Relaxed point defects in HfTa5C6 (C2/m)

Each is one defect in a periodic cell, named by the atoms that it adds and removes. Nearby atoms may have rearranged, and its site needn't be the most stable one. Unless it was free, the lattice is the bulk crystal's, which may come from another functional.

One interstitial H atom (C24HHf4Ta20), relaxed in r2SCAN with the lattice free:
49
Lattice="4.5903 -4.7507 -5.1955 9.1965 0.0158 -10.3915 11.0109 -9.4989 0.0085" pbc="T T T"
Hf 13.812 -4.771 -15.526
C 17.465 -7.899 -14.27
C 14.73 -6.345 -14.269
Ta 18.27 -9.594 -13.067
Ta 21.127 -11.066 -13
Ta 15.622 -7.923 -13.003
C 19.284 -11.08 -11.714
C 16.555 -9.495 -11.696
C 13.809 -4.74 -11.693
C 11.022 -3.132 -11.716
Ta 20.166 -12.664 -10.36
Ta 17.452 -11.077 -10.42
Ta 14.725 -6.331 -10.422
Hf 11.938 -4.743 -10.424
Ta 17.423 -7.902 -10.335
C 18.401 -12.649 -9.09
C 15.622 -11.1 -9.07
C 18.356 -9.488 -9.086
C 15.611 -7.898 -9.07
C 12.854 -6.357 -9.092
C 10.101 -4.738 -9.092
Ta 16.677 -12.619 -7.873
Ta 16.544 -9.489 -7.801
Ta 13.807 -7.932 -7.798
Ta 10.991 -6.339 -7.785
Ta 8.273 -4.767 -7.8
Ta 8.283 -1.56 -7.791
C 14.719 -9.506 -6.499
C 11.934 -7.901 -6.517
C 9.173 -6.347 -6.509
C 6.448 -4.747 -6.504
C 9.182 -3.152 -6.519
C 6.427 -1.596 -6.516
Hf 12.854 -9.505 -5.202
Ta 10.098 -7.93 -5.176
Ta 7.362 -6.349 -5.219
Hf 10.116 -4.751 -5.199
Ta 7.362 -3.153 -5.167
Ta 4.61 -1.552 -5.172
C 13.782 -11.104 -3.876
C 10.993 -9.493 -3.881
C 8.248 -4.753 -3.903
C 5.524 -3.157 -3.884
Ta 9.159 -6.301 -2.599
Ta 6.433 -4.746 -2.58
Ta 3.7 -3.179 -2.612
H 10.586 -8.757 -1.717
C 10.062 -7.851 -1.289
C 7.345 -6.362 -1.321

Cu in place of one Hf atom (C36CuHf5Ta30), relaxed in r2SCAN:
72
Lattice="3.6699 0 -10.3605 10.0776 -4.76 -5.1735 -20.1552 0 10.347" pbc="T T T"
C 11.896 -4.758 -14.228
Ta 10.048 -4.758 -12.921
C 8.26 -4.758 -11.652
Hf 6.421 -4.758 -10.358
C 4.57 -4.758 -9.066
C 10.059 -4.758 -9.06
C 1.858 -3.152 -9.053
C 7.336 -3.156 -9.045
C 4.609 -1.633 -9.033
Ta 2.779 -4.758 -7.752
Ta 0.025 -3.169 -7.778
Ta 2.773 -1.563 -7.809
Ta 8.295 -4.758 -7.719
Ta 5.537 -3.212 -7.745
C 0.941 -4.758 -6.488
C 6.445 -4.758 -6.468
C -1.839 -3.151 -6.505
C 3.668 -3.152 -6.497
C 0.919 -1.596 -6.501
Hf -0.919 -4.758 -5.208
Hf 4.587 -4.758 -5.161
Ta -3.711 -3.218 -5.195
Ta 1.834 -3.164 -5.178
Ta 7.387 -3.213 -5.194
Ta -0.925 -1.601 -5.174
Ta 4.602 -1.603 -5.191
Cu -6.335 -4.757 -4.826
C -2.775 -4.758 -3.909
C 2.735 -4.758 -3.88
C 0.004 -3.155 -3.87
C 5.514 -3.153 -3.859
C -5.468 -3.123 -3.859
C -8.219 -1.604 -3.879
C -2.742 -1.6 -3.872
C 2.758 -1.598 -3.868
Ta -4.597 -4.758 -2.624
Ta 0.902 -4.758 -2.618
Ta -7.304 -3.193 -2.635
Ta -1.856 -3.212 -2.624
Ta 3.647 -3.167 -2.588
Ta -10.053 -1.587 -2.605
Ta -4.54 -1.545 -2.571
Ta 0.889 -1.546 -2.547
C -6.386 -4.758 -1.311
C -0.895 -4.758 -1.303
C -9.158 -3.16 -1.327
C -3.661 -3.161 -1.324
C 1.816 -3.154 -1.317
C -11.917 -1.605 -1.332
C -6.409 -1.604 -1.323
C -0.926 -1.613 -1.334
Hf -8.238 -4.758 -0.008
Hf -2.742 -4.758 0
Ta -11.003 -3.155 -0.001
Ta -5.476 -3.153 -0.017
Ta -0.002 -3.14 -0.016
Ta -8.244 -1.592 -0.005
Ta -13.789 -1.538 -0.022
Ta -2.69 -1.543 -0.021
C -4.584 -4.758 1.283
C -7.319 -3.159 1.306
C -10.073 -1.601 1.303
C -4.564 -1.603 1.314
Ta -6.37 -4.758 2.547
Ta -11.933 -1.544 2.549
Ta -9.188 -3.21 2.627
Ta -6.43 -1.589 2.586
C -11.003 -3.143 3.84
C -13.738 -1.595 3.85
C -8.24 -4.758 3.858
C -8.261 -1.602 3.856
Ta -10.079 -1.616 5.158

Cu in place of one Ta atom (C36CuHf6Ta29), relaxed in r2SCAN:
72
Lattice="3.6699 0 -10.3605 10.0776 -4.76 -5.1735 -20.1552 0 10.347" pbc="T T T"
C 11.905 -4.756 -14.232
Ta 10.099 -4.735 -12.944
C 8.262 -4.75 -11.657
Ta 3.667 -3.205 -10.356
Ta 9.145 -3.179 -10.334
C 10.059 -4.751 -9.052
C 4.569 -4.706 -9.019
C 7.331 -3.153 -9.041
C 1.856 -3.146 -9.043
C 4.596 -1.599 -9.036
Ta 0.021 -3.188 -7.778
Ta 5.536 -3.142 -7.736
Ta 2.773 -1.577 -7.741
C 0.938 -4.757 -6.475
C 6.442 -4.757 -6.474
C -1.839 -3.154 -6.503
C 3.669 -3.149 -6.487
C 0.915 -1.596 -6.496
Hf -6.408 -4.744 -5.183
Hf -0.919 -4.744 -5.168
Hf 4.596 -4.741 -5.186
Ta 1.84 -3.172 -5.179
Ta -3.681 -3.14 -5.166
Ta -0.914 -1.579 -5.207
Hf -3.709 -0.023 -5.186
C -2.769 -4.757 -3.881
C 2.732 -4.758 -3.879
C 0.005 -3.15 -3.868
C 5.511 -3.154 -3.851
C -2.757 -1.59 -3.89
C 2.756 -1.596 -3.861
C -5.463 -3.194 -3.825
C -8.275 -1.604 -3.818
Ta 3.65 -3.186 -2.577
Ta -7.309 -3.145 -2.638
Ta -1.868 -3.138 -2.616
Ta -10.128 -1.575 -2.555
Ta -4.623 -1.559 -2.629
Ta 0.901 -1.58 -2.611
Ta -7.318 -0.026 -2.627
Ta -1.863 -0.04 -2.628
C -6.386 -4.752 -1.304
C -0.904 -4.704 -1.333
C -3.66 -3.151 -1.313
C -9.168 -3.149 -1.314
C 1.813 -3.149 -1.309
C -11.932 -1.595 -1.306
C -6.42 -1.598 -1.315
C -0.925 -1.598 -1.317
Hf -8.24 -4.747 -0.006
Ta -5.472 -3.183 -0.025
Ta -13.733 -1.584 -0.011
Ta -8.244 -1.585 -0.006
Ta -2.753 -1.58 0.002
C -4.591 -4.748 1.303
C -7.315 -3.15 1.306
C -10.065 -1.598 1.31
C -4.556 -1.594 1.303
Ta -6.363 -1.576 2.55
Ta -6.428 -4.743 2.59
Ta -9.183 -3.16 2.617
Ta -11.866 -1.557 2.622
Ta -14.621 -0.037 2.621
Ta -9.176 -0.012 2.615
C -11.028 -3.192 3.825
C -8.201 -1.603 3.803
C -8.233 -4.757 3.877
C -13.729 -1.59 3.882
Cu -9.87 -1.861 5.039
Ta -12.785 -3.126 5.169
Ta -15.563 -1.58 5.205
Hf -12.773 -0.027 5.184

Cu in place of one C atom (C35CuHf6Ta30), relaxed in r2SCAN:
72
Lattice="3.6699 0 -10.3605 10.0776 -4.76 -5.1735 -20.1552 0 10.347" pbc="T T T"
Ta 6.417 -1.593 -10.362
C 1.83 -3.184 -9.075
C 4.592 -1.611 -9.054
C 1.816 0 -9.066
C 7.339 -3.162 -9.043
Ta 2.677 -1.693 -7.854
Ta -0.008 -3.189 -7.756
Ta 5.483 -3.167 -7.761
Ta 0.013 0 -7.777
C -1.839 -3.158 -6.495
C 3.658 -3.162 -6.493
C 0.905 -1.61 -6.492
C -1.81 0 -6.474
Ta -3.66 -3.167 -5.189
Ta 1.852 -3.16 -5.182
Ta 7.339 -3.18 -5.2
Ta -0.907 -1.595 -5.186
Hf -3.662 0 -5.175
Ta 4.642 -1.707 -5.071
Hf 1.731 0 -5.095
C 0.016 -3.16 -3.864
C -5.485 -3.149 -3.88
C -8.248 -1.576 -3.901
C -2.738 -1.598 -3.87
C 2.755 -1.608 -3.854
C -5.507 0 -3.887
C -0.039 0 -3.87
C 5.519 -3.184 -3.837
Ta -7.401 -3.067 -2.681
Ta -1.832 -3.177 -2.593
Ta 3.647 -3.181 -2.571
Ta -10.085 -1.571 -2.583
Ta -4.595 -1.593 -2.587
Ta 0.922 -1.586 -2.581
Ta -7.314 0 -2.593
Ta -1.824 0 -2.596
C 1.825 -3.164 -1.311
C -9.172 -3.15 -1.318
C -3.667 -3.15 -1.323
C -11.916 -1.602 -1.321
C -6.419 -1.598 -1.32
C -0.92 -1.598 -1.319
C -9.138 0 -1.298
C -3.646 0 -1.317
Ta -10.985 -3.165 -0.012
Ta 0.013 -3.165 -0.015
Ta -8.225 -1.6 -0.008
Ta -2.738 -1.58 -0.026
Hf -16.482 0 0.01
Hf -10.989 0 -0.008
Hf -5.504 0 -0.008
Ta -5.436 -3.053 0.102
C -7.323 -3.152 1.319
C -10.061 -1.6 1.309
C -4.558 -1.576 1.336
C -12.806 0 1.265
C -7.354 0 1.295
Ta -14.523 0 2.471
Ta -9.156 -3.174 2.592
Ta -11.909 -1.583 2.581
Ta -6.43 -1.579 2.602
Ta -9.164 0 2.57
C -10.998 -3.162 3.855
C -13.745 -1.61 3.85
C -8.252 -1.596 3.863
Cu -16.45 0 3.861
C -10.97 0 3.868
Ta -10.064 -1.595 5.159
Hf -12.846 0 5.161
C -14.677 0 6.476
Ta -16.495 0 7.741
C -18.308 0 9.048

Sc in place of one Hf atom (C36Hf5ScTa30), relaxed in r2SCAN:
72
Lattice="3.6699 0 -10.3605 10.0776 -4.76 -5.1735 -20.1552 0 10.347" pbc="T T T"
C 1.819 0 -9.059
C 1.847 -3.158 -9.047
C 7.338 -3.158 -9.041
C 4.594 -1.606 -9.042
Ta 0.01 -3.177 -7.774
Ta 5.508 -3.187 -7.762
Ta 2.759 -1.573 -7.782
Ta -0.004 0 -7.765
C -1.837 -3.157 -6.5
C 3.662 -3.156 -6.494
C 0.913 -1.602 -6.497
C -1.814 0 -6.479
Ta -3.674 -3.184 -5.184
Ta 1.835 -3.168 -5.18
Ta 7.344 -3.184 -5.177
Ta -0.917 -1.594 -5.179
Ta 4.587 -1.594 -5.182
Hf -3.66 0 -5.184
Hf 1.835 0 -5.18
C -5.484 -3.154 -3.869
C 0.008 -3.156 -3.866
C 5.507 -3.157 -3.86
C -8.23 -1.602 -3.873
C -2.74 -1.602 -3.868
C 2.757 -1.602 -3.864
C -5.51 0 -3.888
C -0.017 0 -3.884
Ta -7.319 -3.187 -2.609
Ta -1.838 -3.187 -2.598
Ta 3.66 -3.177 -2.587
Ta -10.068 -1.583 -2.6
Ta -4.57 -1.573 -2.589
Ta 0.911 -1.573 -2.578
Ta -7.319 0 -2.589
Ta -1.819 0 -2.58
C -9.165 -3.158 -1.323
C -3.668 -3.158 -1.319
C 1.823 -3.158 -1.314
C -11.914 -1.603 -1.327
C -6.416 -1.604 -1.321
C -0.924 -1.606 -1.318
C -9.139 0 -1.306
C -3.642 0 -1.297
Ta -10.995 -3.166 -0.006
Ta -5.49 -3.166 -0.008
Ta 0 -3.161 0
Ta -13.752 -1.576 -0.01
Ta -8.243 -1.592 -0.007
Ta -2.734 -1.576 -0.003
Hf -10.991 0 -0.015
Hf -5.494 0 0.002
Sc 0 0 0
C -7.321 -3.158 1.31
C -10.069 -1.604 1.307
C -4.571 -1.603 1.313
C -12.844 0 1.283
C -7.347 0 1.292
Ta -9.166 -3.187 2.595
Ta -11.915 -1.573 2.575
Ta -6.417 -1.583 2.587
Ta -14.666 0 2.567
Ta -9.167 0 2.575
C -11.002 -3.154 3.855
C -13.746 -1.602 3.854
C -8.255 -1.602 3.86
C -16.468 0 3.87
C -10.975 0 3.874
Ta -10.078 -1.599 5.174
Hf -12.825 0 5.171
C -14.672 0 6.465
Ta -16.482 0 7.751
C -18.304 0 9.046

Sc in place of one Ta atom (C36Hf6ScTa29), relaxed in r2SCAN:
72
Lattice="3.6699 0 -10.3605 10.0776 -4.76 -5.1735 -20.1552 0 10.347" pbc="T T T"
Ta 10.092 -4.75 -12.944
C 8.271 -4.757 -11.659
Ta 3.673 -3.176 -10.359
Ta 9.16 -3.176 -10.349
C 10.063 -4.758 -9.057
C 1.824 -0.003 -9.059
C 4.578 -4.729 -9.036
C 7.339 -3.154 -9.041
C 1.85 -3.15 -9.042
C 4.599 -1.6 -9.04
Ta 0.012 -3.182 -7.774
Ta 5.514 -3.167 -7.756
Ta 2.763 -1.579 -7.759
C 0.939 -4.759 -6.478
C 6.44 -4.758 -6.474
C -1.833 -3.155 -6.502
C 3.667 -3.154 -6.49
C 0.917 -1.601 -6.496
Hf -6.405 -4.756 -5.186
Hf -0.913 -4.753 -5.181
Hf 4.588 -4.754 -5.177
Ta -3.663 -3.159 -5.177
Ta 1.839 -3.172 -5.178
Sc -6.403 -1.583 -5.186
Ta -0.909 -1.585 -5.19
Hf -3.667 -0.005 -5.188
C -2.763 -4.759 -3.883
C 0.009 -3.155 -3.868
C 5.509 -3.156 -3.856
C -2.742 -1.6 -3.881
C 2.76 -1.602 -3.863
C -5.465 -3.18 -3.846
C -8.255 -1.607 -3.845
Ta -7.313 -3.175 -2.602
Ta -1.837 -3.166 -2.602
Ta 3.664 -3.18 -2.584
Ta -10.087 -1.58 -2.581
Ta -4.582 -1.57 -2.599
Ta 0.911 -1.579 -2.598
Ta -7.323 -0.005 -2.594
Ta -1.838 -0.018 -2.609
C -6.387 -4.759 -1.302
C -0.902 -4.73 -1.323
C -9.164 -3.155 -1.32
C -3.663 -3.155 -1.317
C 1.827 -3.15 -1.315
C -11.922 -1.6 -1.317
C -6.413 -1.601 -1.313
C -0.921 -1.6 -1.317
Hf -8.238 -4.754 -0.005
Ta -5.485 -3.176 -0.01
Ta -13.735 -1.584 -0.011
Ta -8.24 -1.591 -0.007
Ta -2.745 -1.584 -0.003
C -4.594 -4.756 1.299
C -7.314 -3.154 1.308
C -10.065 -1.601 1.303
C -4.556 -1.6 1.307
C -7.34 0 1.293
Ta -6.415 -4.754 2.585
Ta -9.165 -3.177 2.591
Ta -11.897 -1.571 2.589
Ta -6.392 -1.581 2.57
Ta -14.64 -0.016 2.598
Ta -9.155 -0.002 2.583
C -11.013 -3.18 3.835
C -8.223 -1.607 3.833
C -13.736 -1.6 3.87
Ta -12.813 -3.161 5.168
Ta -15.565 -1.586 5.18
Hf -12.811 -0.005 5.178
C -18.302 -0.003 9.048

Sc in place of one C atom (C35Hf6ScTa30), relaxed in r2SCAN:
72
Lattice="3.6699 0 -10.3605 10.0776 -4.76 -5.1735 -20.1552 0 10.347" pbc="T T T"
Ta 6.395 -1.572 -10.374
C 1.86 -3.159 -9.061
C 7.325 -3.161 -9.058
C 4.593 -1.611 -9.055
C 1.851 0 -9.048
Ta 0.019 -3.179 -7.763
Ta 5.508 -3.189 -7.793
Ta 2.741 -1.62 -7.82
Ta -0.008 0 -7.779
C -1.854 -3.17 -6.518
C 3.667 -3.195 -6.528
C 0.882 -1.631 -6.496
C -1.83 0 -6.486
Ta -3.682 -3.188 -5.201
Ta 1.86 -3.16 -5.197
Ta -0.975 -1.659 -5.199
Hf -3.669 0 -5.208
Ta 4.814 -1.962 -5.146
Hf 1.446 0 -5.104
C 2.775 -1.567 -3.952
C 0.008 -3.161 -3.879
C -5.485 -3.149 -3.881
C -8.217 -1.601 -3.887
C -2.753 -1.599 -3.885
C -5.514 0 -3.91
C -0.146 0 -3.855
C 5.577 -3.245 -3.788
Ta -1.861 -3.19 -2.597
Ta 3.645 -3.173 -2.596
Ta -7.336 -3.14 -2.647
Ta -10.059 -1.581 -2.59
Ta -4.57 -1.571 -2.619
Ta 0.899 -1.593 -2.572
Ta -7.318 0 -2.602
Ta -1.828 0 -2.597
C -6.411 -1.565 -1.355
C 1.824 -3.159 -1.334
C -9.196 -3.129 -1.322
C -3.625 -3.124 -1.339
C -11.932 -1.59 -1.345
C -0.913 -1.602 -1.331
C -9.146 0 -1.318
C -3.631 0 -1.321
Ta 0.014 -3.166 -0.02
Ta -11.053 -3.102 -0.025
Ta -5.263 -2.799 0.028
Ta -8.217 -1.6 -0.024
Ta -2.667 -1.548 -0.015
Hf -16.46 0 -0.007
Hf -10.994 0 -0.028
Hf -5.501 0 -0.007
C -7.303 -3.193 1.221
C -10.069 -1.599 1.294
C -12.848 0 1.281
C -7.352 0 1.285
C -4.5 -1.515 1.385
Ta -14.629 0 2.517
Ta -9.164 0 2.53
Ta -9.179 -3.167 2.601
Ta -11.939 -1.57 2.577
Ta -6.433 -1.587 2.578
C -10.99 -3.158 3.843
C -13.703 -1.636 3.834
C -8.254 -1.602 3.839
C -10.97 0 3.862
Sc -16.475 0 4.735
Ta -12.745 -3.212 5.158
Ta -10.064 -1.594 5.154
Hf -12.859 0 5.154
C -14.744 0 6.365
Ta -16.49 0 7.755
C -18.321 0 9.018

Mo in place of one Hf atom (C36Hf5MoTa30), relaxed in r2SCAN:
72
Lattice="3.6699 0 -10.3605 10.0776 -4.76 -5.1735 -20.1552 0 10.347" pbc="T T T"
C 1.851 -3.149 -9.055
C 4.59 -1.595 -9.051
C 1.829 0 -9.064
C 7.34 -3.159 -9.043
Ta 0.018 -3.174 -7.773
Ta 5.512 -3.189 -7.757
Ta 2.765 -1.565 -7.803
Ta -0.014 0 -7.768
C -1.842 -3.155 -6.496
C 3.657 -3.152 -6.497
C 0.917 -1.601 -6.499
C -1.799 0 -6.484
Ta -3.691 -3.202 -5.177
Ta 1.835 -3.177 -5.18
Ta 7.361 -3.202 -5.184
Ta -0.915 -1.596 -5.174
Ta 4.585 -1.596 -5.187
Hf -3.658 0 -5.19
Hf 1.835 0 -5.18
C -5.488 -3.165 -3.877
C 0.013 -3.152 -3.864
C 5.511 -3.155 -3.865
C -8.226 -1.611 -3.882
C -2.738 -1.601 -3.869
C 2.753 -1.601 -3.861
C -5.519 0 -3.898
C -0.017 0 -3.875
Ta -7.312 -3.195 -2.629
Ta -1.842 -3.189 -2.603
Ta 3.652 -3.174 -2.587
Ta -10.06 -1.586 -2.6
Ta -4.565 -1.571 -2.584
Ta 0.905 -1.565 -2.558
Ta -7.316 0 -2.587
Ta -1.802 0 -2.565
C -9.161 -3.159 -1.326
C -3.67 -3.159 -1.318
C 1.819 -3.149 -1.306
C -11.919 -1.605 -1.322
C -6.421 -1.608 -1.323
C -0.92 -1.595 -1.31
C -9.141 0 -1.312
C -3.649 0 -1.314
Ta -10.992 -3.164 0
Ta -5.493 -3.164 -0.013
Ta 0 -3.137 0
Ta -13.769 -1.558 -0.003
Ta -8.243 -1.583 -0.007
Ta -2.716 -1.558 -0.01
Hf -10.988 0 -0.016
Hf -5.497 0 0.002
Mo 0 0 0
C -7.325 -3.159 1.312
C -10.065 -1.608 1.31
C -4.566 -1.605 1.309
C -12.836 0 1.3
C -7.344 0 1.298
Ta -9.173 -3.195 2.616
Ta -11.92 -1.571 2.57
Ta -6.425 -1.586 2.586
Ta -14.683 0 2.551
Ta -9.169 0 2.574
C -10.998 -3.165 3.864
C -13.747 -1.601 3.856
C -8.259 -1.611 3.868
C -16.468 0 3.862
C -10.966 0 3.885
Ta -10.078 -1.623 5.174
Hf -12.827 0 5.176
C -14.686 0 6.47
Ta -16.471 0 7.754
C -18.314 0 9.051

Mo in place of one Ta atom (C36Hf6MoTa29), relaxed in r2SCAN:
72
Lattice="3.6699 0 -10.3605 10.0776 -4.76 -5.1735 -20.1552 0 10.347" pbc="T T T"
Ta 10.108 -4.719 -12.948
Ta 6.406 -1.585 -10.355
Ta 9.143 -3.17 -10.341
C 4.566 -4.758 -9.056
C 10.068 -4.757 -9.056
C 1.815 -0.014 -9.071
C 1.855 -3.152 -9.039
C 7.348 -3.157 -9.042
C 4.591 -1.597 -9.037
Ta -0.002 -3.176 -7.765
Ta 5.514 -3.176 -7.774
Ta 2.756 -1.55 -7.769
C 0.945 -4.758 -6.482
C 6.439 -4.754 -6.474
C -1.836 -3.157 -6.496
C 3.657 -3.152 -6.499
C 0.921 -1.597 -6.502
C -1.803 -0.002 -6.483
Hf -6.408 -4.751 -5.17
Hf 4.591 -4.755 -5.172
Ta -3.631 -3.17 -5.197
Ta 1.842 -3.173 -5.163
Ta -0.894 -1.585 -5.183
Hf -3.663 -0.006 -5.181
Ta -6.412 -1.603 -5.148
C -5.46 -3.154 -3.888
C 0.012 -3.158 -3.868
C 5.509 -3.155 -3.866
C -8.234 -1.585 -3.88
C -2.738 -1.601 -3.867
C 2.761 -1.598 -3.866
Ta 0.921 -4.752 -2.589
Ta -4.596 -4.718 -2.59
Mo -7.321 -3.154 -2.596
Ta -1.823 -3.173 -2.602
Ta 3.665 -3.173 -2.576
Ta -10.039 -1.597 -2.603
Ta -4.605 -1.597 -2.589
Ta 0.921 -1.58 -2.589
Ta -7.322 -0.022 -2.596
Ta -1.826 -0.008 -2.588
C -9.183 -3.154 -1.303
C -3.667 -3.155 -1.312
C 1.83 -3.158 -1.31
C -11.906 -1.601 -1.324
C -6.409 -1.585 -1.311
C -0.919 -1.598 -1.311
Hf -8.235 -4.751 -0.022
Hf -2.749 -4.755 -0.006
Ta -5.519 -3.173 -0.031
Ta 0 -3.173 -0.014
Ta -8.232 -1.603 -0.043
Ta -2.763 -1.6 -0.021
Hf -10.98 -0.006 -0.01
C -4.597 -4.754 1.296
C -7.317 -3.155 1.304
C -10.059 -1.604 1.308
C -4.566 -1.603 1.313
C -12.84 -0.002 1.292
C -7.344 -0.005 1.293
Ta -9.156 -3.181 2.584
Ta -11.91 -1.573 2.594
Ta -6.403 -1.573 2.575
C -8.226 -4.757 3.878
C -10.996 -3.155 3.865
C -13.747 -1.603 3.857
C -8.254 -1.604 3.861
C -16.459 -0.015 3.879
C -10.969 -0.005 3.876
Ta -12.795 -3.173 5.201
Ta -15.551 -1.6 5.19
Ta -16.487 -0.009 7.758

Mo in place of one C atom (C35Hf6MoTa30), relaxed in r2SCAN:
72
Lattice="3.6699 0 -10.3605 10.0776 -4.76 -5.1735 -20.1552 0 10.347" pbc="T T T"
C 8.29 -4.724 -11.65
Hf 6.429 -4.747 -10.354
Ta 3.683 -3.183 -10.351
C 1.789 -0.103 -9.166
C 10.074 -4.729 -9.065
C 4.609 -1.608 -9.056
C 1.887 -3.182 -9.028
C 7.327 -3.145 -9.05
Ta 8.247 -4.758 -7.788
Ta 2.763 -4.731 -7.755
Ta 5.473 -3.207 -7.758
Ta 2.768 -1.588 -7.767
Ta 0.012 -0.012 -7.786
Ta 0.085 -3.166 -7.695
C 3.664 -3.151 -6.484
C -1.826 -3.116 -6.505
C 0.932 -1.551 -6.485
C 0.898 -4.7 -6.445
Ta 7.278 -3.195 -5.272
Hf -0.98 -4.683 -5.17
Ta -3.673 -3.151 -5.188
Ta 1.862 -3.085 -5.183
Ta 4.581 -1.597 -5.174
Ta -0.889 -1.549 -5.184
C -5.452 -3.187 -3.96
C -2.785 -4.749 -3.884
C 5.51 -3.172 -3.874
C 0.008 -3.11 -3.854
C -8.234 -1.627 -3.937
C -2.746 -1.6 -3.871
C 2.776 -1.56 -3.855
C -5.511 -0.014 -3.887
C 2.728 -4.672 -3.816
Ta -7.36 -3.317 -3.038
Ta -1.86 -3.161 -2.588
Ta 3.679 -3.166 -2.59
Ta -10.047 -1.59 -2.576
Ta -4.576 -1.574 -2.613
Ta 0.932 -1.552 -2.622
Ta 0.895 -4.681 -2.506
C -0.9 -4.744 -1.305
C -6.356 -4.65 -1.316
C -3.607 -3.198 -1.328
C -9.077 -3.091 -1.312
C 1.837 -3.128 -1.302
C -11.9 -1.58 -1.312
C -0.91 -1.618 -1.348
C -3.657 -0.031 -1.326
Mo -6.861 -2.326 -1.003
Hf 0.035 -0.044 -0.103
Hf -8.213 -4.715 -0.01
Ta -10.988 -3.148 -0.005
Ta -13.735 -1.577 -0.031
Ta -2.709 -1.591 -0.025
Hf -5.503 -0.001 0.005
Ta -5.093 -3.278 0.201
Ta -8.518 -1.263 0.238
C -7.258 -3.064 1.246
C -10.198 -1.571 1.387
C -4.511 -1.58 1.358
Ta -6.392 -4.757 2.591
Ta -9.166 -3.16 2.58
Ta -11.921 -1.583 2.574
Ta -6.401 -1.576 2.601
Ta -14.668 -0.016 2.578
C -8.201 -4.742 3.842
C -11.009 -3.167 3.822
C -13.769 -1.6 3.84
C -8.233 -1.574 3.846
Ta -10.054 -1.582 5.135
Hf -12.743 -0.056 5.174
C -14.589 -0.1 6.556

Y in place of one Hf atom (C36Hf5Ta30Y), relaxed in r2SCAN:
72
Lattice="3.6699 0 -10.3605 10.0776 -4.76 -5.1735 -20.1552 0 10.347" pbc="T T T"
Ta 6.425 -1.592 -10.361
C 1.847 -3.161 -9.043
C 7.338 -3.16 -9.043
C 4.617 -1.652 -9.006
C 1.766 0 -9.019
Ta 0.008 -3.179 -7.773
Ta 5.509 -3.196 -7.755
Ta 2.75 -1.586 -7.759
Ta -0.011 0 -7.757
C -1.833 -3.156 -6.504
C 3.661 -3.16 -6.487
C 0.91 -1.603 -6.493
C -1.822 0 -6.475
Ta -3.652 -3.168 -5.187
Ta 1.835 -3.17 -5.18
Ta -0.914 -1.591 -5.182
Ta 4.584 -1.591 -5.178
Hf -3.662 0 -5.185
Hf 1.835 0 -5.18
C 0.009 -3.16 -3.873
C 5.503 -3.156 -3.857
C -8.231 -1.599 -3.87
C -2.74 -1.6 -3.87
C 2.76 -1.603 -3.867
C -5.507 0 -3.883
C -0.016 0 -3.886
C -5.461 -3.108 -3.832
Ta -7.327 -3.174 -2.586
Ta -1.839 -3.196 -2.606
Ta 3.662 -3.179 -2.588
Ta -10.07 -1.581 -2.599
Ta -4.569 -1.565 -2.581
Ta 0.919 -1.586 -2.601
Ta -7.321 0 -2.59
Ta -1.833 0 -2.602
C -0.947 -1.652 -1.355
C -9.168 -3.157 -1.32
C -3.668 -3.16 -1.317
C 1.823 -3.161 -1.317
C -11.91 -1.604 -1.33
C -6.416 -1.6 -1.314
C -9.137 0 -1.306
C -3.636 0 -1.284
Ta -10.992 -3.169 -0.009
Ta -5.494 -3.169 -0.005
Ta 0 -3.184 0
Ta -8.243 -1.59 -0.007
Ta -2.755 -1.592 0
Hf -10.99 0 -0.017
Hf -5.495 0 0.004
Y 0 0 0
C -7.317 -3.157 1.306
C -10.069 -1.6 1.3
C -4.575 -1.604 1.317
C -12.849 0 1.271
C -7.349 0 1.292
Ta -9.158 -3.174 2.572
Ta -11.917 -1.565 2.568
Ta -6.415 -1.581 2.586
Ta -14.653 0 2.588
Ta -9.164 0 2.577
C -11.025 -3.108 3.819
C -13.746 -1.6 3.856
C -8.254 -1.599 3.856
C -16.469 0 3.873
C -10.978 0 3.87
Ta -12.833 -3.168 5.174
Ta -10.078 -1.576 5.174
Hf -12.823 0 5.172
C -14.664 0 6.462
Ta -16.474 0 7.743
C -18.251 0 9.005
